Relaxed crystal structures

Sc5SiSe4 (I4/m), relaxed in r2SCAN+rVV10:
{"group": "I4/m", "cell": {"a": 8.635, "c": 5.433}, "sites": [["Sc", "2a", 0, 0, 0], ["Sc", "8h", 0.2142, 0.4051, 0], ["Si", "2b", 0, 0, 0.5], ["Se", "8h", 0.0971, 0.6973, 0]]}

HfSiSe (P4/nmm), relaxed in r2SCAN+rVV10:
{"group": "P4/nmm", "origin": 2, "cell": {"a": 3.587, "c": 8.388}, "sites": [["Si", "2a", 0.75, 0.25, 0], ["Hf", "2c", 0.25, 0.25, 0.2522], ["Se", "2c", 0.25, 0.25, 0.6248]]}

HfSiSe (P4/nmm), relaxed in r2SCAN:
{"group": "P4/nmm", "origin": 2, "cell": {"a": 3.528, "c": 9.292}, "sites": [["Si", "2a", 0.75, 0.25, 0], ["Hf", "2c", 0.25, 0.25, 0.2292], ["Se", "2c", 0.25, 0.25, 0.6479]]}

Hf2Si3Se (Cmcm), relaxed in r2SCAN+rVV10:
{"group": "Cmcm", "cell": {"a": 3.62, "b": 31.141, "c": 3.623}, "sites": [["Hf", "4c", 0, 0.0494, 0.25], ["Hf", "4c", 0, 0.3152, 0.25], ["Si", "4c", 0, 0.4752, 0.25], ["Si", "4c", 0, 0.6172, 0.25], ["Si", "4c", 0, 0.8828, 0.25], ["Se", "4c", 0, 0.2174, 0.25]]}

Ti2Si3Se (Cmcm), relaxed in r2SCAN+rVV10:
{"group": "Cmcm", "cell": {"a": 3.507, "b": 29.349, "c": 3.526}, "sites": [["Ti", "4c", 0, 0.0471, 0.25], ["Ti", "4c", 0, 0.3166, 0.25], ["Si", "4c", 0, 0.4729, 0.25], ["Si", "4c", 0, 0.6153, 0.25], ["Si", "4c", 0, 0.8849, 0.25], ["Se", "4c", 0, 0.2158, 0.25]]}

TiSiSe (P4/nmm), relaxed in r2SCAN+rVV10:
{"group": "P4/nmm", "origin": 2, "cell": {"a": 3.468, "c": 8.103}, "sites": [["Si", "2a", 0.75, 0.25, 0], ["Ti", "2c", 0.25, 0.25, 0.2493], ["Se", "2c", 0.25, 0.25, 0.6307]]}

TaSiSe (P4/nmm), relaxed in r2SCAN+rVV10:
{"group": "P4/nmm", "origin": 2, "cell": {"a": 3.408, "c": 9.521}, "sites": [["Si", "2a", 0.75, 0.25, 0], ["Ta", "2c", 0.25, 0.25, 0.2078], ["Se", "2c", 0.25, 0.25, 0.6604]]}

ScNb3Si4Se4 (P4mm), relaxed in r2SCAN+rVV10:
{"group": "P4mm", "cell": {"a": 4.891, "c": 9.287}, "sites": [["Sc", "1a", 0, 0, 0.2466], ["Nb", "1b", 0.5, 0.5, 0.2244], ["Nb", "2c", 0.5, 0, 0.7938], ["Si", "4d", 0.25, 0.25, 0.0091], ["Se", "2c", 0.5, 0, 0.3582], ["Se", "1a", 0, 0, 0.6654], ["Se", "1b", 0.5, 0.5, 0.6646]]}

Hf8Si7Se9 (P-4m2), relaxed in r2SCAN+rVV10:
{"group": "P-4m2", "cell": {"a": 7.26, "c": 8.278}, "sites": [["Se", "1a", 0, 0, 0], ["Si", "1b", 0.5, 0.5, 0], ["Si", "2g", 0, 0.5, -0.0021], ["Si", "4h", 0.2612, 0.2612, 0], ["Hf", "4j", 0.256, 0, 0.7497], ["Hf", "4k", 0.2493, 0.5, 0.7453], ["Se", "4j", 0.247, 0, 0.3732], ["Se", "4k", 0.2491, 0.5, 0.3784]]}

Hf3Si4Se2 (I4/mmm), relaxed in r2SCAN+rVV10:
{"group": "I4/mmm", "cell": {"a": 3.559, "c": 25.494}, "sites": [["Hf", "2a", 0, 0, 0], ["Hf", "4e", 0, 0, 0.3341], ["Si", "8g", 0, 0.5, 0.0821], ["Se", "4e", 0, 0, 0.2069]]}
